Relaxed surfaces of TaAlAg (P2/m)

Miller indices refer to the conventional cell with roughly a = 5.0 Å, b = 2.9 Å, c = 21.2 Å, beta = 91.0°. A slab's termination, or an adsorbate's site, needn't be the most stable one. Unless it was free, the lattice is the bulk crystal's, which may come from another functional.

A (001) slab (6 Ag, 6 Al and 6 Ta atoms), relaxed in RPBE with the first 8 atoms held:
18
Lattice="2.8862 0 0 0 5.085 0 0 0 33.9568" pbc="T T F"
Ag 0 2.786 6.238
Ag 1.443 0.254 6.251
Ag 1.443 1.915 8.702
Ag 0 4.466 8.716
Al 1.443 3.565 11.035
Ta 0 1.015 11.161
Ta 0 2.667 13.415
Al 1.443 0.12 13.455
Al 1.443 1.729 15.787
Ta 0 4.267 15.797
Ta 0 0.808 18.14
Al 1.443 3.352 18.15
Ta 0 2.419 20.501
Al 1.443 4.953 20.512
Al 1.443 1.441 22.847
Ta 0 3.956 22.841
Ag 0 0.678 25.17
Ag 1.443 3.214 25.354

A (001) slab with O added as an adsorbate (24 Ag, 24 Al, 1 O and 24 Ta atoms), relaxed in RPBE with the first 32 atoms held:
73
Lattice="5.7723 5.085 0 -5.7723 5.085 0 0 0 33.9568" pbc="T T F"
Ag -2.886 2.786 6.238
Ag 0 2.786 6.238
Ag 2.886 2.786 6.238
Ag 0 7.871 6.238
Ag -4.329 5.339 6.251
Ag -1.443 5.339 6.251
Ag 1.443 5.339 6.251
Ag 4.329 5.339 6.251
Ag -1.443 1.915 8.702
Ag 1.443 1.915 8.702
Ag -2.886 4.466 8.716
Ag 0 4.466 8.716
Ag 2.886 4.466 8.716
Ag -1.443 7 8.702
Ag 1.443 7 8.702
Ag 0 9.551 8.716
Al -1.443 3.565 11.035
Al 1.443 3.565 11.035
Al -1.443 8.65 11.035
Al 1.443 8.65 11.035
Ta 0 1.015 11.161
Ta -2.886 6.1 11.161
Ta 0 6.1 11.161
Ta 2.886 6.1 11.161
Ta -2.886 2.667 13.415
Ta 0 2.667 13.415
Ta 2.886 2.667 13.415
Ta 0 7.752 13.415
Al -4.329 5.205 13.455
Al -1.443 5.205 13.455
Al 1.443 5.205 13.455
Al 4.329 5.205 13.455
Al -1.442 1.738 15.783
Al 1.442 1.738 15.786
Ta -2.886 4.278 15.794
Ta 0 4.277 15.799
Ta 2.886 4.271 15.795
Al -1.442 6.823 15.786
Al 1.442 6.823 15.783
Ta 0 9.362 15.799
Ta -0.003 0.827 18.146
Al -1.44 3.369 18.139
Al 1.444 3.364 18.149
Ta -2.886 5.909 18.137
Ta 0.003 5.912 18.146
Ta 2.886 5.9 18.125
Al -1.444 8.45 18.149
Al 1.44 8.454 18.139
Ta -0.001 2.444 20.503
Al -4.342 4.966 20.499
Al -1.43 4.966 20.499
Al 1.446 4.961 20.504
Al 4.326 4.961 20.504
Ta -2.886 7.519 20.523
Ta 0.001 7.529 20.503
Ta 2.886 7.518 20.46
Al -1.442 1.429 22.786
Ta -2.886 3.992 22.782
Al 1.442 6.514 22.786
Al 1.455 1.429 22.852
Ta 0.002 3.993 22.876
Ta 2.886 3.986 22.88
Al -1.455 6.514 22.852
Ta -0.002 9.078 22.876
Ag 2.886 7.154 25.022
Ag -0.006 2.114 25.101
Ag 0.006 7.199 25.101
Ag -2.886 7.261 25.192
Ag -4.326 4.624 25.383
Ag -1.447 4.624 25.383
Ag 1.433 4.653 25.399
Ag 4.339 4.653 25.399
O -2.886 5.647 26.665

A (001) slab with O added as an adsorbate (24 Ag, 24 Al, 1 O and 24 Ta atoms), relaxed in RPBE with the first 40 atoms held:
73
Lattice="5.7723 5.085 0 -5.7723 5.085 0 0 0 33.9568" pbc="T T F"
Ag -1.443 3.193 6.136
Ag 1.443 3.193 6.136
Ag -1.443 8.278 6.136
Ag 1.443 8.278 6.136
Ag 0 0.657 6.26
Ag -2.886 5.742 6.26
Ag 0 5.742 6.26
Ag 2.886 5.742 6.26
Al -1.443 1.457 8.595
Al 1.443 1.457 8.595
Ta -2.886 3.989 8.629
Ta 0 3.989 8.629
Ta 2.886 3.989 8.629
Al -1.443 6.542 8.595
Al 1.443 6.542 8.595
Ta 0 9.074 8.629
Ta 0 2.419 10.934
Ta -2.886 7.504 10.934
Ta 0 7.504 10.934
Ta 2.886 7.504 10.934
Al -4.329 4.965 10.975
Al -1.443 4.965 10.975
Al 1.443 4.965 10.975
Al 4.329 4.965 10.975
Ta 0 0.818 13.317
Al -1.443 3.357 13.306
Al 1.443 3.357 13.306
Ta -2.886 5.903 13.317
Ta 0 5.903 13.317
Ta 2.886 5.903 13.317
Al -1.443 8.442 13.306
Al 1.443 8.442 13.306
Al -1.443 1.728 15.671
Al 1.443 1.728 15.671
Ta -2.886 4.267 15.659
Ta 0 4.267 15.659
Ta 2.886 4.267 15.659
Al -1.443 6.813 15.671
Al 1.443 6.813 15.671
Ta 0 9.352 15.659
Ta -2.885 2.654 18.04
Ta 0 2.659 18.038
Ta 2.885 2.654 18.04
Al -4.329 5.194 18.003
Al -1.443 5.199 18.008
Al 1.443 5.199 18.008
Al 4.329 5.194 18.003
Ta 0 7.747 18.04
Ta 0 1.013 20.292
Ta -2.891 6.105 20.309
Ta 0 6.109 20.31
Ta 2.891 6.105 20.309
Al -1.445 3.572 20.414
Al 1.445 3.572 20.414
Al -1.448 8.666 20.408
Al 1.448 8.666 20.408
Ag 0 4.438 22.744
Ag -1.44 7.014 22.732
Ag 1.44 7.014 22.732
Ag -1.44 1.925 22.751
Ag 1.44 1.925 22.751
Ag -2.908 4.49 22.775
Ag 2.908 4.49 22.775
Ag 0 9.564 22.762
Ag -2.897 2.761 25.173
Ag 2.897 2.761 25.173
Ag -1.429 5.331 25.163
Ag 1.429 5.331 25.163
Ag 0 7.839 25.194
Ag 0 2.858 25.261
Ag -4.248 5.27 25.296
Ag 4.248 5.27 25.296
O 0 1.101 26.52

A (001) slab with O added as an adsorbate (24 Ag, 24 Al, 1 O and 24 Ta atoms), relaxed in RPBE with the first 32 atoms held:
73
Lattice="5.7723 5.085 0 -5.7723 5.085 0 0 0 33.9568" pbc="T T F"
Ag -2.886 2.786 6.238
Ag 0 2.786 6.238
Ag 2.886 2.786 6.238
Ag 0 7.871 6.238
Ag -4.329 5.339 6.251
Ag -1.443 5.339 6.251
Ag 1.443 5.339 6.251
Ag 4.329 5.339 6.251
Ag -1.443 1.915 8.702
Ag 1.443 1.915 8.702
Ag -2.886 4.466 8.716
Ag 0 4.466 8.716
Ag 2.886 4.466 8.716
Ag -1.443 7 8.702
Ag 1.443 7 8.702
Ag 0 9.551 8.716
Al -1.443 3.565 11.035
Al 1.443 3.565 11.035
Al -1.443 8.65 11.035
Al 1.443 8.65 11.035
Ta 0 1.015 11.161
Ta -2.886 6.1 11.161
Ta 0 6.1 11.161
Ta 2.886 6.1 11.161
Ta -2.886 2.667 13.415
Ta 0 2.667 13.415
Ta 2.886 2.667 13.415
Ta 0 7.752 13.415
Al -4.329 5.205 13.455
Al -1.443 5.205 13.455
Al 1.443 5.205 13.455
Al 4.329 5.205 13.455
Al -1.443 1.737 15.785
Al 1.443 1.737 15.786
Ta -2.886 4.276 15.798
Ta 0 4.273 15.798
Ta 2.886 4.273 15.798
Al -1.443 6.822 15.785
Al 1.443 6.822 15.782
Ta -0.001 9.361 15.798
Ta 0 0.825 18.143
Al -1.442 3.368 18.149
Ta -2.886 5.91 18.143
Ta 0 5.906 18.136
Ta 2.886 5.906 18.136
Al -1.445 8.453 18.149
Al 1.443 8.452 18.144
Al 1.443 3.365 18.151
Ta -0.004 2.44 20.516
Al -4.329 4.975 20.498
Al -1.437 4.97 20.504
Al 1.443 4.965 20.503
Al 4.323 4.97 20.504
Ta -2.882 7.525 20.516
Ta -0.001 7.519 20.486
Ta 2.887 7.519 20.486
Ta -2.901 4.008 22.8
Al 1.443 6.538 22.819
Ta 0.015 9.093 22.8
Al -1.42 1.465 22.871
Al 1.443 1.476 22.89
Ta 0.006 4.019 22.853
Ta 2.88 4.019 22.853
Al -1.466 6.55 22.871
Ag 0.01 7.392 25.139
Ag 2.876 7.392 25.139
Ag -0.017 2.351 25.298
Ag -4.329 4.863 25.274
Ag -1.442 4.859 25.287
Ag 4.328 4.859 25.287
Ag -2.869 7.436 25.298
Ag 1.443 4.876 25.357
O 1.443 1.416 26.692

A (001) slab (24 Ag, 24 Al and 24 Ta atoms), relaxed in RPBE with the first 32 atoms held:
72
Lattice="5.7723 5.085 0 -5.7723 5.085 0 0 0 33.9568" pbc="T T F"
Ag -2.886 2.786 6.238
Ag 0 2.786 6.238
Ag 2.886 2.786 6.238
Ag 0 7.871 6.238
Ag -4.329 5.339 6.251
Ag -1.443 5.339 6.251
Ag 1.443 5.339 6.251
Ag 4.329 5.339 6.251
Ag -1.443 1.915 8.702
Ag 1.443 1.915 8.702
Ag -2.886 4.466 8.716
Ag 0 4.466 8.716
Ag 2.886 4.466 8.716
Ag -1.443 7 8.702
Ag 1.443 7 8.702
Ag 0 9.551 8.716
Al -1.443 3.565 11.035
Al 1.443 3.565 11.035
Al -1.443 8.65 11.035
Al 1.443 8.65 11.035
Ta 0 1.015 11.161
Ta -2.886 6.1 11.161
Ta 0 6.1 11.161
Ta 2.886 6.1 11.161
Ta -2.886 2.667 13.415
Ta 0 2.667 13.415
Ta 2.886 2.667 13.415
Ta 0 7.752 13.415
Al -4.329 5.205 13.455
Al -1.443 5.205 13.455
Al 1.443 5.205 13.455
Al 4.329 5.205 13.455
Al -1.443 1.738 15.785
Al 1.443 1.738 15.785
Ta -2.886 4.276 15.796
Ta 0 4.276 15.796
Ta 2.886 4.276 15.796
Al -1.443 6.823 15.785
Al 1.443 6.823 15.785
Ta 0 9.361 15.796
Ta 0 0.815 18.141
Al -1.443 3.36 18.142
Al 1.443 3.36 18.143
Ta -2.886 5.901 18.141
Ta 0 5.9 18.141
Ta 2.886 5.9 18.14
Al -1.443 8.445 18.143
Al 1.443 8.445 18.142
Ta 0 2.44 20.492
Al -4.33 4.957 20.508
Al -1.443 4.957 20.508
Al 1.443 4.957 20.508
Al 4.329 4.957 20.508
Ta -2.886 7.525 20.492
Ta 0 7.525 20.492
Ta 2.886 7.525 20.49
Al -1.443 1.405 22.791
Al 1.443 1.405 22.792
Al -1.443 6.49 22.792
Al 1.443 6.49 22.791
Ta 0 3.949 22.878
Ta -2.886 3.95 22.873
Ta 2.886 3.951 22.875
Ta 0 9.034 22.878
Ag 0 1.913 25.087
Ag -2.886 6.999 25.085
Ag 0 6.998 25.087
Ag 2.886 6.997 25.082
Ag -4.329 4.466 25.451
Ag -1.443 4.466 25.451
Ag 1.443 4.465 25.453
Ag 4.329 4.465 25.453
